Relaxed structures: Fm-3m Ca(111) on Fd-3m YIr2(111)

7 cells of Ca(111) on 4 of YIr2(111), with [12-3] along [10-1]; the film is strained by +2.2% and +2.2% in the plane and −0.6% along its normal. The learned potential PET-MAD placed the film on the substrate, for up to three pairs of terminations. DFT then relaxed up to 6 Å on each side of the interface, with the rest of the substrate held and the rest of the film rigid, and the same atoms of each slab alone.

The interface (Ca28Ir48Y24), relaxed in r2SCAN+rVV10:
100
Lattice="10.6258 0 0 -5.3129 9.2022 0 0 0 38.4" pbc="T T F"
Y 0.009 3.064 7.273
Y 5.321 3.064 7.273
Y -2.648 7.666 7.273
Y 2.665 7.666 7.273
Ir 1.307 0.744 8.685
Ir 4.02 0.748 8.689
Ir 6.62 0.744 8.685
Ir 9.333 0.748 8.689
Ir 2.662 3.098 8.684
Ir 7.975 3.098 8.684
Ir -1.35 5.345 8.685
Ir 1.363 5.349 8.689
Ir 3.963 5.345 8.685
Ir 6.676 5.349 8.689
Ir 0.005 7.699 8.684
Ir 5.318 7.699 8.684
Y 0.004 3.067 10.414
Y 5.317 3.067 10.414
Y -2.653 7.668 10.414
Y 2.66 7.668 10.414
Ir 2.66 1.532 10.806
Ir 7.973 1.532 10.806
Ir 0.004 6.133 10.806
Ir 5.317 6.133 10.806
Y 0.001 -0.001 11.401
Y 5.314 -0.001 11.401
Y -2.655 4.6 11.401
Y 2.658 4.6 11.401
Ir 2.657 0 13.003
Ir 7.969 0 13.003
Ir -1.328 2.301 13.003
Ir 1.328 2.301 13.003
Ir 3.985 2.301 13.003
Ir 6.641 2.301 13.003
Ir 0 4.601 13.003
Ir 5.313 4.601 13.003
Ir -3.985 6.902 13.003
Ir -1.328 6.902 13.003
Ir 1.328 6.902 13.003
Ir 3.985 6.902 13.003
Y 0.001 0 14.628
Y -2.665 4.623 14.631
Y -0.022 9.196 14.629
Y 2.646 4.607 14.663
Ir 0.018 3.089 15.183
Ir 5.284 3.08 15.182
Ir 2.652 7.642 15.182
Ir -2.664 7.672 15.18
Y 7.963 1.538 15.617
Y 2.651 1.55 15.707
Y 0.007 6.131 15.721
Y 5.297 6.13 15.709
Ir 0.016 1.533 17.289
Ir 5.276 1.526 17.289
Ir -1.331 3.867 17.285
Ir 6.624 3.869 17.291
Ir -2.674 6.129 17.329
Ir -4.005 8.45 17.317
Ir -1.33 8.449 17.328
Ir 1.301 8.418 17.283
Ir 3.994 8.426 17.29
Ir 1.333 3.839 17.402
Ir 3.963 3.844 17.381
Ir 2.66 6.128 17.403
Y 7.951 1.543 18.743
Y 2.647 1.278 18.968
Y -0.253 6.275 18.98
Y 5.528 6.28 18.972
Ir 5.507 0.108 19.52
Ir 10.409 0.13 19.525
Ir 7.961 4.378 19.521
Ir 2.648 4.605 19.522
Ca 0.068 3.13 20.215
Ca 5.219 3.11 20.207
Ca 2.652 7.578 20.213
Ca 7.971 1.534 22.006
Ca -2.774 5.416 21.987
Ca -0.656 8.713 21.986
Ca -4.546 8.893 21.971
Ca 3.398 2.348 24.392
Ca 0.326 5.076 24.397
Ca 4.225 6.369 24.384
Ca -2.665 7.662 25.044
Ca -0.405 1.195 25.073
Ca 7.128 3.642 25.071
Ca 1.235 8.939 25.074
Ca 1.881 0.647 27.998
Ca 5.676 1.962 27.998
Ca -1.155 3.277 27.998
Ca 2.64 4.591 27.998
Ca 6.435 5.906 27.998
Ca -0.396 7.22 27.998
Ca 3.399 8.535 27.998
Ca 4.155 0.216 31.113
Ca 7.95 1.531 31.113
Ca 1.119 2.845 31.113
Ca 4.914 4.16 31.113
Ca -1.917 5.474 31.113
Ca 1.878 6.789 31.113
Ca 5.673 8.104 31.113

The strained slab of Fm-3m Ca(111) alone (Ca28), relaxed in r2SCAN+rVV10:
28
Lattice="10.6258 0 0 -5.3129 9.2022 0 0 0 22.4" pbc="T T F"
Ca 4.177 0.214 6.512
Ca 7.971 1.528 6.51
Ca 1.141 2.842 6.512
Ca 4.934 4.158 6.509
Ca -1.894 5.47 6.511
Ca 1.899 6.786 6.509
Ca 5.694 8.1 6.515
Ca -0.384 1.093 9.606
Ca 3.412 2.406 9.606
Ca 7.204 3.722 9.605
Ca 0.375 5.035 9.604
Ca 4.167 6.351 9.605
Ca -2.661 7.664 9.607
Ca 1.135 8.978 9.606
Ca 1.891 0.656 12.775
Ca 5.686 1.97 12.775
Ca -1.145 3.285 12.775
Ca 2.65 4.599 12.775
Ca 6.445 5.914 12.775
Ca -0.386 7.229 12.775
Ca 3.409 8.543 12.775
Ca 4.165 0.224 15.891
Ca 7.96 1.539 15.891
Ca 1.129 2.854 15.891
Ca 4.924 4.168 15.891
Ca -1.907 5.483 15.891
Ca 1.888 6.797 15.891
Ca 5.683 8.112 15.891

The interface (Ca28Ir48Y24), relaxed in r2SCAN+rVV10:
100
Lattice="10.6258 0 0 -5.3129 9.2022 0 0 0 35.84" pbc="T T F"
Ir -2.643 4.596 6.519
Ir 2.67 4.596 6.519
Ir -5.3 9.197 6.519
Ir 0.013 9.197 6.519
Y 0.004 3.06 6.932
Y 5.317 3.06 6.932
Y -2.652 7.661 6.932
Y 2.66 7.661 6.932
Ir 1.341 0.761 8.587
Ir 3.983 0.769 8.579
Ir 6.653 0.761 8.587
Ir 9.296 0.769 8.579
Ir 2.653 3.05 8.568
Ir 7.966 3.05 8.568
Ir -1.316 5.363 8.587
Ir 1.326 5.37 8.579
Ir 3.997 5.363 8.587
Ir 6.639 5.37 8.579
Ir -0.003 7.651 8.568
Ir 5.31 7.651 8.568
Y 0 3.063 10.213
Y 5.313 3.063 10.213
Y -2.656 7.664 10.213
Y 2.657 7.664 10.213
Ir 2.659 1.529 10.766
Ir 7.972 1.529 10.766
Ir 0.002 6.13 10.766
Ir 5.315 6.13 10.766
Y 2.656 4.596 11.264
Y 7.969 4.596 11.264
Y 0 9.197 11.264
Y 5.313 9.197 11.264
Ir 2.657 0 12.934
Ir 7.969 0 12.934
Ir -1.328 2.301 12.934
Ir 1.328 2.301 12.934
Ir 3.985 2.301 12.934
Ir 6.641 2.301 12.934
Ir 0 4.601 12.934
Ir 5.313 4.601 12.934
Ir -3.985 6.902 12.934
Ir -1.328 6.902 12.934
Ir 1.328 6.902 12.934
Ir 3.985 6.902 12.934
Y 10.622 0.002 14.494
Y -2.647 4.608 14.507
Y 2.643 4.61 14.509
Y -0.002 9.192 14.508
Ir 0.004 3.081 15.14
Ir 5.314 3.066 15.128
Ir -2.643 7.66 15.142
Ir 2.645 7.662 15.14
Y 2.667 1.53 15.477
Y 7.972 1.532 15.48
Y 0.007 6.131 15.53
Y 5.322 6.127 15.477
Ir -0.004 1.492 17.193
Ir 5.312 1.49 17.229
Ir 3.953 3.851 17.241
Ir 6.677 3.857 17.229
Ir -4.015 8.454 17.208
Ir 4.02 8.458 17.192
Ir -1.343 3.839 17.294
Ir 1.347 3.845 17.284
Ir -2.659 6.114 17.281
Ir 2.659 6.113 17.278
Ir -1.312 8.45 17.278
Ir 1.318 8.444 17.303
Y 2.705 1.561 18.497
Y 7.912 1.569 18.504
Y 5.315 6.078 18.497
Y -0.002 6.137 18.606
Ca 5.313 3.066 19.82
Ca 0 2.331 19.966
Ca -3.293 8.04 19.98
Ca 3.308 8.049 19.967
Ca -2.46 4.711 20.117
Ca 2.467 4.725 20.11
Ca -0.004 8.976 20.119
Ca 3.491 1.539 22.829
Ca 7.551 2.242 22.823
Ca 4.911 5.417 22.823
Ca 0.008 0 23.139
Ca 0.553 4.009 23.189
Ca -2.097 6.713 23.194
Ca 1.57 7.649 23.188
Ca 6.067 0.862 26.216
Ca -0.764 2.177 26.216
Ca 3.031 3.491 26.216
Ca 6.826 4.806 26.216
Ca -0.005 6.121 26.216
Ca 3.79 7.435 26.216
Ca -3.041 8.75 26.216
Ca 8.341 0.431 29.332
Ca 1.51 1.746 29.332
Ca 5.305 3.06 29.332
Ca -1.526 4.375 29.332
Ca 2.269 5.689 29.332
Ca 6.064 7.004 29.332
Ca -0.767 8.319 29.332

The interface (Ca28Ir48Y24), relaxed in r2SCAN+rVV10:
100
Lattice="10.6258 0 0 -5.3129 9.2022 0 0 0 36" pbc="T T F"
Ir 1.322 0.755 6.521
Ir 4.009 0.752 6.519
Ir 6.635 0.755 6.521
Ir 9.322 0.752 6.519
Ir 2.66 3.083 6.514
Ir 7.973 3.083 6.514
Ir -1.334 5.357 6.521
Ir 1.353 5.353 6.519
Ir 3.978 5.357 6.521
Ir 6.665 5.353 6.519
Ir 0.004 7.684 6.514
Ir 5.317 7.684 6.514
Y 0.005 3.065 7.785
Y 5.318 3.065 7.785
Y -2.651 7.666 7.785
Y 2.662 7.666 7.785
Ir 2.662 1.535 8.635
Ir 7.975 1.535 8.635
Ir 0.005 6.136 8.635
Ir 5.318 6.136 8.635
Y -2.653 4.599 9.098
Y 2.66 4.599 9.098
Y -5.309 9.2 9.098
Y 0.004 9.2 9.098
Ir -1.306 2.31 10.732
Ir 1.316 2.305 10.737
Ir 4.007 2.31 10.732
Ir 6.629 2.305 10.737
Ir 0.004 4.584 10.734
Ir 5.317 4.584 10.734
Ir -3.962 6.911 10.732
Ir -1.341 6.906 10.737
Ir 1.351 6.911 10.732
Ir 3.972 6.906 10.737
Ir -2.652 9.185 10.734
Ir 2.661 9.185 10.734
Y 0 0 12.379
Y 5.313 0 12.379
Y -2.656 4.601 12.379
Y 2.657 4.601 12.379
Ir 5.322 3.02 12.971
Ir 0.003 3.066 12.969
Ir -2.615 7.691 12.967
Ir 2.62 7.692 12.97
Y 5.319 6.132 13.307
Y 2.666 1.53 13.364
Y 7.971 1.531 13.373
Y 0.003 6.137 13.362
Ir -0.003 1.515 15.116
Ir -1.343 3.842 15.12
Ir 3.97 3.831 15.067
Ir 6.662 3.833 15.086
Ir 1.345 3.852 15.104
Ir -2.65 6.122 15.068
Ir 2.635 6.122 15.074
Ir -3.992 8.455 15.074
Ir 3.986 8.462 15.074
Ir 5.313 1.517 15.182
Ir 1.315 8.445 15.186
Ir -1.314 8.454 15.164
Y 5.301 6.138 16.423
Y 2.655 1.547 16.573
Y 7.97 1.534 16.596
Y -0.02 6.149 16.57
Ir 2.733 4.631 17.32
Ir 7.905 4.666 17.332
Ir 5.31 9.114 17.332
Y 0.013 3.086 17.608
Ir -0.011 9.194 17.55
Y 5.325 3.155 17.703
Y -2.744 7.645 17.679
Y 2.718 7.605 17.698
Ca 5.373 6.174 19.851
Ca 7.014 0.863 20.042
Ca 3.565 1.043 20.015
Ca -0.146 7.145 20.019
Ca 0.005 0.542 20.089
Ca -2.26 4.206 20.088
Ca 2.221 4.415 20.079
Ca 5.781 3.836 22.996
Ca 2.982 6.838 22.994
Ca -3.665 7.774 23.036
Ca 8.982 1.445 23.344
Ca 2.103 2.546 23.318
Ca -0.714 5.252 23.335
Ca 5.23 0.003 23.385
Ca 2.964 0.457 26.399
Ca 6.759 1.771 26.399
Ca -0.072 3.086 26.399
Ca 3.723 4.401 26.399
Ca -3.108 5.715 26.399
Ca 0.687 7.03 26.399
Ca 4.482 8.344 26.399
Ca 0.679 0.896 29.515
Ca 4.474 2.21 29.515
Ca 8.269 3.525 29.515
Ca 1.438 4.84 29.515
Ca 5.234 6.154 29.515
Ca -1.597 7.469 29.515
Ca 2.198 8.783 29.515
